Relaxed structures: amorphous SiO2/HfO2 with an oxide layer of 75% Pa and 25% Li

Each slab has the added oxide between SiO2 below and HfO2 above. Learned potentials melted, quenched and relaxed it. DFT then relaxed only its middle, for up to 12 steps.

A slab (Hf24Li2O112Pa6Si24), relaxed in r2SCAN:
168
Lattice="10.5 0 0 0 10.5 0 0 0 29" pbc="T T F"
O 2.867 2.865 5.227
O 5.545 3.432 5.194
O 0.218 3.483 5.189
O 0.972 0.906 5.326
O 7.656 1.917 5.263
O 0.403 8.743 5.383
O 8.999 10.304 5.382
O 10.279 6.094 5.5
O 8.203 4.44 5.598
Si 1.363 2.436 5.716
Si 7.058 3.302 5.811
Si 9.795 4.607 5.95
O 2.228 7.192 5.912
Si 0.024 10.211 5.904
Si 7.805 0.562 6.127
Si 4.264 2.882 6.073
Si 0.621 7.326 6.123
O 6.435 10.212 6.123
O 4.045 9.175 6.373
O 4.459 1.349 6.602
Si 3.308 7.849 6.921
Si 5.028 10.358 6.906
O 4.31 6.599 7.211
O 1.403 2.57 7.337
O 4.238 3.925 7.331
O 6.815 3.069 7.381
O 0.079 10.281 7.541
O 10.083 4.404 7.561
O 8.265 0.832 7.672
O 2.075 5.135 7.742
O 0.199 7.421 7.707
Si 3.682 5.298 7.964
Si 1.043 3.939 8.137
O 2.537 8.238 8.31
O 5.268 10.115 8.485
Si 9.358 0.05 8.594
Si 7.095 3.764 8.808
O 6.982 5.406 8.801
Si 1.133 7.769 8.982
O 8.709 9.3 9.211
O 8.525 3.377 9.457
O 3.994 5.49 9.528
O 6.575 7.995 9.469
O 9.907 1.127 9.706
O 1.162 3.601 9.707
Si 5.431 9.129 9.767
O 5.993 3.224 9.869
O 1.341 6.471 9.97
Si 6.963 6.505 9.978
O 0.654 8.869 10.067
O 4.205 8.142 10.227
Si 9.044 2.221 10.476
Li 8.374 8.477 10.624
Si 4.249 6.583 10.685
O 8.232 6.564 10.963
O 5.684 10.014 11.131
O 7.695 1.628 11.18
O 5.784 6.238 11.155
Si 6.5 2.747 11.333
Si 0.999 3.377 11.299
O 9.989 2.891 11.604
Si 1.605 6.286 11.566
Si 0.37 8.926 11.66
O 2.021 2.258 11.882
O 3.203 6.375 11.873
O 5.232 2.039 12.014
O 1.145 4.817 12.04
O 7.143 3.953 12.179
O 9.312 9.028 12.154
O 1.109 10.242 12.159
Si 5.119 0.464 12.342
O 0.893 7.523 12.331
O 3.573 0.222 12.706
Si 2.08 0.875 12.745
Pa 7.532 5.844 13.041
O 6.074 0.255 13.66
O 8.994 1.166 13.886
Pa 8.228 9.832 13.904
O 5.782 5.353 14.058
O 8.978 5.521 14.238
O 1.553 1.116 14.252
O 7.024 8.028 14.287
O 9.811 9.813 15.335
O 3.923 2.139 15.461
Li 9.854 4.431 15.463
Pa 10.411 1.325 15.575
O 3.304 4.604 15.712
Pa 5.601 1.218 15.876
O 0.889 3.224 15.858
Hf 5.288 5.08 15.894
O 8.851 2.833 15.964
Hf 5.935 8.269 16.023
O 7.269 10.146 15.999
O 4.362 6.996 16.144
O 4.649 9.87 16.062
O 6.293 3.392 16.507
O 6.842 6.312 16.63
Pa 2.605 3.229 16.999
O 1.569 1.137 17.422
O 1.434 5.191 17.662
Hf 8.113 3.034 17.764
O 1.652 8.563 17.801
O 6.862 1.297 17.91
O 9.412 1.28 17.904
O 4.221 1.391 17.921
O 4.253 4.937 17.949
O 9.097 4.935 17.938
Pa 2.874 6.757 17.9
O 6.799 8.501 17.898
O 9.323 8.404 18.002
Hf 8.122 6.74 18.184
O 4.147 8.546 18.169
Hf 8.076 10.139 18.292
Hf 2.91 10.234 18.257
O 1.378 3.167 19.178
O 6.682 3.394 19.291
Hf 0.288 1.492 19.435
Hf 0.19 4.903 19.364
Hf 5.492 1.538 19.506
O 6.655 6.553 19.528
Hf 0.286 8.456 19.45
Hf 5.374 4.857 19.597
O 1.402 6.715 19.599
Hf 5.535 8.421 19.578
O 1.454 10.266 19.675
O 6.685 10.165 19.772
O 9.43 3.138 19.862
O 4.141 6.689 19.936
O 9.402 6.669 19.915
O 9.397 10.165 19.919
O 4.244 3.156 20.032
O 4.147 10.281 19.956
O 0.067 1.438 21.607
O 5.316 1.437 21.605
O 0.068 4.939 21.608
O 5.318 4.94 21.607
O 0.068 8.438 21.606
O 5.318 8.438 21.607
O 2.789 1.436 21.801
O 8.039 1.436 21.8
O 2.788 4.934 21.802
O 8.04 4.935 21.802
O 2.79 8.434 21.802
O 8.039 8.435 21.802
Hf 3.903 3.185 22.09
Hf 9.154 3.185 22.09
Hf 3.904 6.685 22.091
Hf 9.153 6.686 22.09
Hf 3.902 10.185 22.089
Hf 9.153 10.185 22.089
Hf 1.317 1.434 23.19
Hf 6.566 1.434 23.19
Hf 1.317 4.934 23.192
Hf 6.568 4.934 23.192
Hf 1.318 8.432 23.192
Hf 6.567 8.433 23.19
O 0.021 3.187 23.564
O 2.463 3.184 23.616
O 5.272 3.188 23.562
O 7.713 3.183 23.614
O 0.021 6.689 23.566
O 2.462 6.681 23.615
O 5.271 6.688 23.566
O 7.712 6.683 23.614
O 0.021 10.187 23.563
O 2.463 10.183 23.612
O 5.271 10.189 23.563
O 7.713 10.183 23.613

A slab (Hf24Li2O112Pa6Si24), relaxed in r2SCAN:
168
Lattice="10.5 0 0 0 10.5 0 0 0 29" pbc="T T F"
O 1.528 5.65 5.186
O 10.086 7.745 5.285
O 4.692 8.739 5.326
O 2.846 0.21 5.434
O 2.357 2.89 5.387
O 7.409 8.107 5.373
O 0.362 1.265 5.461
O 3.949 4.829 5.81
O 2.122 8.178 5.805
Si 1.901 1.433 5.949
Si 2.369 4.428 5.94
Si 0.961 7.053 5.867
O 8.904 10.155 5.855
Si 8.849 8.543 6.006
Si 3.306 9.261 6.033
O 8.444 2.309 6.086
O 6.804 4.389 6.099
Si 5.981 8.136 6.137
Si 9.491 1.085 6.306
Si 5.364 5.053 6.58
O 5.612 6.641 6.62
Si 8.04 3.655 6.91
O 9.398 4.539 7.161
O 1.598 4.3 7.396
O 0.579 6.617 7.384
O 6.166 9.104 7.444
O 1.927 1.31 7.582
O 8.875 8.168 7.58
O 3.611 9.394 7.632
O 9.86 1.13 7.893
Si 0.256 5.11 7.899
O 5.057 4.369 8.011
O 7.438 3.297 8.387
Si 4.966 9.235 8.523
Si 0.757 1.27 8.698
Si 6.162 3.998 9.135
Si 8.803 8.516 9.18
O 4.74 7.894 9.396
O 8.242 10.052 9.364
O 0.122 5.054 9.499
O 5.222 10.437 9.564
O 1.132 0.031 9.667
O 0.689 2.529 9.697
O 6.76 5.243 9.929
O 10.247 8.381 9.947
O 7.761 7.563 9.954
O 5.351 3.089 10.179
O 2.439 8.232 10.163
Si 1.138 9.105 10.444
Si 0.547 3.879 10.549
Si 7.951 0.251 10.784
Si 6.903 6.534 10.885
Si 3.951 7.676 10.866
O 7.338 1.737 10.955
Si 5.318 10.182 11.165
O 1.96 4.245 11.268
O 9.362 0.259 11.539
Si 5.936 2.386 11.49
O 5.483 7.014 11.465
O 6.843 9.794 11.543
O 9.924 3.799 11.719
O 4.168 9.176 11.707
O 4.955 1.112 11.838
O 3.094 6.605 11.817
O 7.881 6.107 12.148
O 1.148 9.397 12.132
Si 2.297 5.357 12.417
O 6.033 3.377 12.744
O 0.866 5.796 13.109
Pa 9.236 5.003 13.312
Pa 10.017 10.311 13.443
O 3.249 4.711 13.582
Pa 3.162 10.325 13.683
Li 1.15 7.581 13.755
O 8.276 0.651 13.991
O 3.749 1.801 13.999
O 1.22 1.028 14.078
O 5.176 9.714 14.114
O 9.799 8.287 14.191
O 8.535 3.401 14.397
Pa 4.779 3.603 14.535
O 2.506 8.636 14.653
O 7.249 8.009 14.813
O 8.953 6.076 15.164
Si 6.112 9.079 15.23
O 6.014 2.083 15.344
Si 8.77 7.675 15.316
Pa 8.027 1.791 15.754
O 10.047 0.323 15.887
O 2.867 0.164 16.062
Hf 1.335 1.667 16.07
O 6.88 10.189 16.141
O 2.921 3.104 16.166
Li 4.281 1.405 16.301
O 5.407 4.402 16.302
O 10.456 3.137 16.436
O 5.122 8.593 16.444
O 2.84 6.645 16.521
O 9.077 8.312 16.767
Hf 3.007 8.675 16.777
O 7.885 2.975 17.638
Pa 2.934 4.891 17.573
O 0.893 0.796 17.878
O 4.982 0.925 17.883
O 0.737 5.804 17.885
Hf 10 9.722 17.938
Hf 9.88 4.263 17.997
O 1.351 8.57 18.021
Hf 6.109 9.823 18.035
O 8.156 0.265 18.099
O 8.115 5.513 18.083
O 4.886 6.006 18.071
Hf 6.289 4.453 18.242
O 1.504 3.487 18.627
O 4.096 8.83 18.638
O 4.273 3.588 18.708
O 6.643 8.215 19.18
Hf 0.908 7.071 19.407
O 9.673 8.288 19.4
Hf 8.081 1.759 19.5
O 9.704 3.006 19.543
Hf 8.16 6.918 19.545
Hf 1.02 1.814 19.595
Hf 4.703 1.841 19.585
Hf 4.771 7.227 19.57
O 6.471 3.021 19.725
O 2.819 6.263 19.785
O 6.328 0.449 20.013
O 9.91 0.494 20.007
O 2.859 1.01 20.03
O 6.395 5.778 20.055
O 9.88 5.778 20.053
O 1.113 1.734 21.673
O 4.614 1.732 21.675
O 8.116 1.735 21.674
O 1.116 6.982 21.673
O 4.615 6.982 21.67
O 8.114 6.984 21.672
O 1.119 4.456 21.869
O 4.617 4.456 21.87
O 8.116 4.457 21.868
O 1.121 9.707 21.871
O 4.617 9.706 21.87
O 8.117 9.708 21.869
Hf 2.869 0.321 22.16
Hf 6.367 0.321 22.159
Hf 9.868 0.321 22.157
Hf 2.867 5.571 22.157
Hf 6.367 5.571 22.156
Hf 9.867 5.571 22.155
Hf 1.117 2.984 23.258
Hf 4.617 2.986 23.259
Hf 8.117 2.986 23.258
Hf 1.118 8.234 23.257
Hf 4.617 8.233 23.257
Hf 8.116 8.235 23.257
O 2.865 1.693 23.63
O 6.367 1.692 23.63
O 9.867 1.689 23.63
O 2.869 6.942 23.627
O 6.365 6.941 23.627
O 9.866 6.939 23.627
O 2.867 4.134 23.687
O 6.367 4.133 23.684
O 9.867 4.13 23.68
O 2.868 9.383 23.689
O 6.367 9.382 23.685
O 9.867 9.379 23.68

A slab (Hf24Li2O112Pa6Si24), relaxed in r2SCAN:
168
Lattice="10.5 0 0 0 10.5 0 0 0 29" pbc="T T F"
O 2.196 9.582 5.071
O 3.457 1.497 5.21
O 4.907 9.695 5.229
O 2.229 6.995 5.356
O 3.56 4.339 5.453
O 10.252 8.343 5.586
Si 3.481 10.419 5.641
Si 1.383 8.343 5.79
O 7.583 8.795 5.841
Si 3.714 2.834 6.14
Si 2.72 5.62 6.12
Si 6.082 9.27 6.306
O 9.355 0.16 6.426
O 10.402 2.577 6.351
O 1.267 4.969 6.44
Si 9.071 9.065 6.497
O 5.261 2.635 6.66
O 6.335 0.138 7.121
Si 0.986 3.529 7.114
Si 9.438 1.567 7.207
O 2.467 2.821 7.237
O 5.471 8.047 7.17
O 3.37 10.364 7.281
O 7.912 2.169 7.359
O 3.667 6.087 7.366
O 1.453 8.596 7.396
Si 6.341 1.71 7.476
O 9.073 8.654 8.085
Si 4.519 7.212 8.178
Si 2.511 9.425 8.299
O 0.241 3.894 8.488
O 10.253 1.353 8.601
O 9.43 6.233 8.826
O 3.45 8.221 8.889
O 5.801 1.847 8.989
O 5.295 6.491 9.373
Si 8.998 7.68 9.361
O 1.863 10.373 9.385
Si 10.223 4.988 9.563
Si 0.865 1.093 9.779
O 7.576 7.463 10.129
O 1.811 2.36 10.204
O 0.903 5.776 10.325
O 9.998 8.364 10.438
O 9.221 4.055 10.509
O 6.748 4.806 10.531
Si 6.402 6.423 10.549
Si 5.601 1.647 10.568
O 5.156 0.099 10.829
O 0.118 0.469 11.074
O 7.023 2.295 11.168
O 4.375 2.561 11.166
Si 7.79 3.765 11.237
Si 2.782 3.001 11.385
O 3.059 4.609 11.486
O 3.475 8.289 11.47
Si 10.109 9.489 11.596
Li 4.941 4.578 11.676
Si 4.318 9.613 11.886
Pa 2.025 6.616 12
O 5.841 6.581 12.05
O 8.742 9.79 12.365
O 0.797 8.948 12.584
O 3.248 0.085 12.652
O 2.054 2.503 12.757
O 7.937 4.089 12.805
O 0.766 5.287 12.914
O 5.505 9.195 12.902
O 9.945 1.763 13.545
Pa 1.555 0.221 13.846
O 2.882 6.796 13.871
Hf 0.688 3.584 13.968
Pa 6.213 7.658 14.086
Pa 8.335 0.475 14.158
O 6.214 1.415 14.193
O 7.893 6.348 14.188
Si 8.173 4.759 14.284
O 7.615 9.158 14.742
O 9.582 4.274 14.843
O 2.193 4.341 15.135
O 10.337 10.235 15.124
O 2.293 9.294 15.238
O 7.049 4.145 15.265
O 4.976 5.84 15.35
Si 5.217 1.592 15.404
O 1.262 1.944 15.379
O 3.631 1.081 15.454
O 5.124 8.623 15.6
O 4.806 3.179 15.76
Hf 2.819 6.28 15.829
Si 5.71 4.562 16.028
O 8.493 1.179 16.276
Li 0.665 8.711 16.273
O 0.868 6.515 16.351
Hf 2.731 2.961 16.544
Hf 3.794 9.638 16.518
O 5.697 0.77 16.728
Hf 10.429 1.146 16.82
O 3.171 4.872 17.324
O 8.932 5.577 17.346
O 3.326 7.786 17.371
O 0.982 2.804 17.618
O 5.899 4.711 17.61
Si 10.398 6.151 17.611
O 0.969 10.139 17.6
Hf 7.201 1.011 18.052
O 7.835 2.919 18.2
O 7.689 9.602 18.198
O 3.721 2.531 18.377
O 0.051 7.553 18.508
O 3.826 10.042 18.567
O 9.828 1.228 18.884
O 0.489 5.18 18.857
Pa 7.713 4.703 19.05
O 5.139 6.54 19.236
Pa 4.076 4.731 19.307
Hf 3.878 8.071 19.377
O 5.919 1.161 19.559
Hf 0.572 2.979 19.572
O 8.107 6.653 19.623
Hf 0.529 10.207 19.567
Hf 3.996 1.101 19.778
Hf 7.542 8.504 19.758
O 1.8 1.226 19.939
O 2.663 6.452 19.853
O 5.783 3.949 20.24
Hf 0.794 6.785 20.168
O 1.977 8.786 20.235
O 9.341 3.738 20.295
O 2.263 3.802 20.323
O 5.623 8.879 20.275
O 9.405 9.098 20.328
O 0.495 5.228 21.907
O 3.994 5.227 21.908
O 7.496 5.229 21.907
O 0.495 10.476 21.889
O 3.991 10.475 21.888
O 7.494 10.476 21.891
O 0.496 2.705 22.098
O 3.999 2.703 22.097
O 7.498 2.705 22.099
O 7.496 7.95 22.09
O 0.495 7.95 22.09
O 3.996 7.951 22.091
Hf 2.248 3.819 22.393
Hf 5.747 3.819 22.394
Hf 9.246 3.821 22.393
Hf 2.246 9.068 22.373
Hf 5.746 9.067 22.373
Hf 9.246 9.066 22.373
Hf 0.497 1.23 23.476
Hf 3.997 1.229 23.476
Hf 7.498 1.23 23.478
Hf 0.495 6.486 23.486
Hf 3.995 6.487 23.487
Hf 7.495 6.487 23.488
O 2.247 10.442 23.842
O 5.744 10.441 23.84
O 9.249 10.44 23.841
O 2.247 2.38 23.913
O 5.749 2.379 23.916
O 9.247 2.379 23.915
O 2.244 5.195 23.862
O 5.746 5.195 23.862
O 9.244 5.195 23.862
O 2.245 7.636 23.907
O 5.745 7.637 23.909
O 9.245 7.636 23.908

A slab (Hf24Li2O112Pa6Si24), relaxed in r2SCAN:
168
Lattice="10.5 0 0 0 10.5 0 0 0 29" pbc="T T F"
O 2.8 1.732 5.167
O 3.78 4.45 5.26
O 2.109 9.531 5.399
O 5.702 6.305 5.515
O 2.849 6.98 5.592
Si 3.501 2.99 5.949
Si 4.111 5.93 5.91
O 8.087 7.658 5.985
Si 2.239 0.499 6.097
Si 1.842 8.138 6.241
O 0.204 7.961 6.297
O 4.866 2.257 6.439
O 8.111 5.045 6.388
Si 7.133 6.383 6.387
O 0.777 1.049 6.524
O 9.102 10.183 6.502
O 8.94 2.442 6.812
Si 9.228 8.556 6.755
Si 9.775 1.052 7.111
O 2.535 3.349 7.213
O 3.264 0.193 7.378
Si 8.142 3.76 7.413
O 4.159 5.885 7.534
O 6.579 3.515 7.69
O 2.259 8.384 7.809
Si 5.511 2.351 7.913
O 6.653 6.576 7.929
O 4.837 8.443 7.943
O 8.918 8.432 8.345
Si 3.508 9.333 8.273
Si 5.133 6.892 8.378
O 6.283 1.079 8.559
O 9.939 0.973 8.731
Si 2.794 3.078 8.783
O 8.663 4.085 8.924
O 4.367 2.756 8.982
O 1.937 1.748 9.282
O 0.785 9.603 9.385
Si 0.736 0.735 9.619
Si 10.044 8.534 9.602
O 2.293 4.314 9.652
O 3.455 9.741 9.806
O 4.857 6.781 9.981
Si 6.723 1.263 10.146
O 0.216 7.121 10.091
Si 7.812 4.13 10.35
O 6.825 2.844 10.446
O 8.165 0.728 10.527
O 6.8 5.361 10.616
O 9.371 9.075 10.999
O 5.733 0.432 11.083
O 0.171 0.939 11.119
Si 2.698 4.423 11.213
Si 5.371 5.825 11.237
O 4.273 4.62 11.327
Si 3.168 9.425 11.36
Si 9.292 0.153 11.481
Si 1.042 7.045 11.518
O 2.126 8.225 11.533
O 8.848 4.236 11.607
O 1.768 5.612 11.794
O 2.604 0.305 12.008
O 2.275 3.054 11.982
O 4.513 8.951 12.072
Si 5.813 9.877 12.327
O 7.104 8.947 12.591
Si 2.279 1.64 12.84
O 5.428 6.321 12.767
O 0.068 7.278 12.785
O 9.094 0.146 13.061
Si 8.576 4.691 13.168
Li 0.927 3.679 13.312
O 7.972 6.206 13.375
O 0.826 1.739 13.554
O 5.593 0.272 13.658
Pa 8.937 8.233 13.728
O 7.559 3.64 13.875
O 10.026 4.652 13.89
O 3.375 1.83 14.009
Hf 6.052 6.527 14.676
O 4.787 8.261 14.828
Pa 9.916 1.052 15.092
O 10.049 9.52 15.081
O 1.877 4.075 15.171
O 7.303 8.104 15.176
O 7.73 0.907 15.421
O 5.146 3.905 15.373
O 9.64 6.952 15.539
Pa 6.055 9.942 15.505
Pa 0.412 5.492 15.745
O 1.897 6.96 15.763
Pa 3.385 2.726 15.893
Pa 7.048 3.124 15.917
O 9.219 2.87 16.016
O 7.421 5.455 16.052
O 1.378 1.355 16.187
O 5.216 1.528 16.225
O 4.749 6.322 16.273
Hf 3.462 7.955 16.435
O 4.401 9.758 16.855
O 3.38 4.134 17.731
O 9.913 4.972 17.807
O 2.189 9.209 17.754
O 6.7 9.78 17.785
Hf 1.4 0.584 18.045
O 6.561 4.355 18.016
Hf 8.079 5.91 18.005
O 10.032 10.392 17.976
O 3.272 1.562 18.066
O 6.846 1.834 18.054
Hf 4.826 5.576 18.165
Hf 5.141 0.741 18.321
O 3.649 7.193 18.395
Li 8.425 0.802 18.561
O 6.329 6.87 18.743
O 8.661 7.72 18.704
O 1.121 2.355 19.091
Hf 6.769 8.71 19.427
Hf 3.063 3.241 19.543
Hf 10.201 3.765 19.5
Hf 10.04 8.958 19.452
O 8.731 2.387 19.617
Hf 6.88 3.145 19.613
Hf 2.621 8.424 19.584
O 0.957 7.527 19.651
O 4.97 2.2 19.79
O 4.939 9.772 19.823
O 8.296 4.912 19.902
O 1.479 4.638 20.049
O 4.633 4.787 20.007
O 1.382 10.126 19.995
O 8.305 9.943 20.051
O 3.096 3.604 21.636
O 6.596 3.603 21.638
O 10.096 3.605 21.639
O 3.097 8.852 21.636
O 6.596 8.853 21.637
O 10.095 8.854 21.636
O 3.097 0.88 21.832
O 6.597 0.88 21.834
O 10.096 0.881 21.833
O 3.097 6.13 21.834
O 6.598 6.13 21.833
O 10.098 6.132 21.83
Hf 1.346 5.018 22.121
Hf 4.846 5.018 22.121
Hf 8.347 5.017 22.121
Hf 1.345 10.268 22.118
Hf 4.847 10.267 22.121
Hf 8.345 10.269 22.121
Hf 3.097 2.353 23.219
Hf 6.596 2.355 23.222
Hf 10.097 2.354 23.222
Hf 3.097 7.604 23.221
Hf 6.598 7.603 23.221
Hf 10.097 7.603 23.219
O 1.346 1.207 23.644
O 4.846 1.208 23.645
O 8.347 1.209 23.646
O 1.349 3.648 23.593
O 4.843 3.648 23.594
O 8.343 3.65 23.596
O 1.345 6.457 23.646
O 4.847 6.457 23.646
O 8.349 6.457 23.646
O 1.345 8.898 23.592
O 4.846 8.898 23.594
O 8.345 8.898 23.594

A slab (Hf24Li2O112Pa6Si24), relaxed in r2SCAN:
168
Lattice="10.5 0 0 0 10.5 0 0 0 30" pbc="T T F"
O 2.996 5.014 5.403
O 5.246 6.572 5.743
O 5.366 3.873 5.803
Si 4.455 5.193 6.106
O 7.318 8.254 6.338
O 0.257 4.085 6.367
O 7.016 1.911 6.542
Si 1.819 4.564 6.47
O 10.146 8.079 6.692
Si 5.887 7.631 6.828
O 3.101 0.407 6.924
O 2.465 3.141 6.991
Si 5.922 2.995 7.064
O 1.563 6.036 7.134
O 4.772 8.794 7.081
Si 8.675 8.676 7.176
O 8.685 10.321 7.224
O 2.119 8.527 7.51
Si 8.118 1.306 7.576
Si 0.922 7.451 7.573
Si 3.167 1.871 7.672
O 9.255 2.443 7.687
Si 3.418 9.474 7.657
O 4.739 2.2 7.82
Si 10.026 3.853 7.82
O 4.248 5.209 7.763
O 6.521 4.073 8.155
O 9.201 5.213 8.221
O 6.17 6.789 8.201
O 8.483 7.932 8.601
Si 5.619 5.339 8.674
O 7.323 1.287 8.991
O 0.644 3.569 8.974
O 2.486 1.594 9.127
Si 9.276 6.598 9.12
O 0.328 7.123 9.066
O 3.622 9.763 9.259
Si 2.788 0.343 10.108
O 5.353 5.199 10.241
O 9.179 0.248 10.414
Si 7.791 1.075 10.527
O 8.496 6.28 10.491
Si 0.883 3.526 10.606
O 1.365 10.231 10.575
O 2.44 3.746 11.13
O 6.493 0.353 11.218
Si 0.078 0.5 11.218
O 0.431 2.073 11.19
O 3.752 0.757 11.313
O 5.456 2.724 11.348
O 0.081 4.719 11.326
O 8.149 2.403 11.432
Si 5.525 4.308 11.564
Si 5.207 1.19 11.836
Si 7.697 6.423 11.888
O 6.495 7.434 11.926
O 7.077 4.69 12.113
Li 2.366 7.359 12.221
Si 2.857 4.249 12.634
O 4.437 4.699 12.652
O 0.581 7.695 12.654
O 10.301 10.352 12.656
Si 7.997 3.303 12.781
O 3.83 8.249 12.853
O 2.135 5.62 13.054
Hf 0.021 5.705 13.088
O 8.686 6.501 13.106
O 5.214 0.75 13.368
O 9.305 3.851 13.518
Pa 5.518 8.813 13.482
Si 0.313 9.049 13.495
O 2.622 3.081 13.722
O 7.088 2.647 13.913
O 1.675 9.549 14.216
O 5.552 6.907 14.636
O 9.689 8.724 14.609
O 7.03 9.685 14.565
Li 3.63 6.368 14.738
O 0.208 5.291 15.049
Si 2.994 2.906 15.326
Pa 6.229 1.295 15.449
O 4.594 2.602 15.436
O 7.492 5.107 15.434
O 4.483 9.934 15.552
O 8.387 1.014 15.819
Si 6.557 6.411 15.793
O 2.316 1.54 15.889
Pa 9.086 3.979 16.002
O 2.659 4.339 16.053
O 2.412 7.358 16.088
Pa 2.484 9.879 16.105
O 7.571 7.56 16.277
Pa 8.625 9.407 16.261
O 0.242 3.048 16.708
O 0.463 9.567 16.833
Pa 1.32 5.882 16.942
O 5.577 5.893 16.964
O 6.611 2.59 17.187
O 9.84 5.69 17.25
O 6.764 10.04 17.326
O 2.404 10.377 18.335
O 8.991 3.65 18.424
O 9.24 8.471 18.431
O 4.242 7.923 18.603
Hf 0.269 2.735 18.698
O 4.166 4.175 18.654
O 4.846 0.826 18.831
O 9.951 0.813 18.784
Hf 5.23 6.054 18.831
Hf 5.667 2.726 18.883
O 1.453 7.567 18.937
Hf 0.535 9.449 18.913
Hf 5.712 9.413 18.87
O 1.353 4.528 18.982
O 6.629 7.439 19.363
O 6.514 4.668 19.579
O 1.88 2.237 19.914
Hf 3.167 0.682 20.109
O 7.189 2.264 20.114
Hf 8.404 7.894 20.116
O 7.213 9.782 20.138
Hf 2.911 4.051 20.178
Hf 8.32 4.202 20.199
Hf 2.957 7.965 20.194
Hf 8.539 0.794 20.252
O 3.848 6.026 20.544
O 9.182 6.03 20.595
O 1.822 9.627 20.587
O 4.294 2.538 20.702
O 9.695 2.622 20.696
O 4.402 9.488 20.665
O 9.687 9.502 20.718
O 3.121 0.79 22.34
O 8.372 0.79 22.329
O 3.122 4.268 22.338
O 8.373 4.267 22.33
O 3.134 7.778 22.335
O 8.385 7.778 22.325
O 0.402 0.78 22.536
O 5.65 0.78 22.535
O 0.402 4.274 22.536
O 5.651 4.274 22.535
O 0.412 7.777 22.526
O 5.661 7.778 22.523
Hf 4.534 2.527 22.826
Hf 9.785 2.526 22.819
Hf 4.546 6.026 22.817
Hf 9.798 6.025 22.812
Hf 4.545 9.528 22.819
Hf 9.798 9.527 22.811
Hf 1.875 0.778 23.927
Hf 7.128 0.779 23.918
Hf 1.877 4.273 23.925
Hf 7.129 4.273 23.919
Hf 1.883 7.776 23.919
Hf 7.135 7.777 23.911
O 0.728 2.526 24.349
O 3.171 2.529 24.307
O 5.98 2.528 24.347
O 8.422 2.528 24.298
O 0.738 6.03 24.343
O 3.18 6.026 24.29
O 5.99 6.031 24.339
O 8.43 6.026 24.281
O 0.738 9.524 24.342
O 3.179 9.529 24.291
O 5.991 9.525 24.341
O 8.43 9.53 24.28
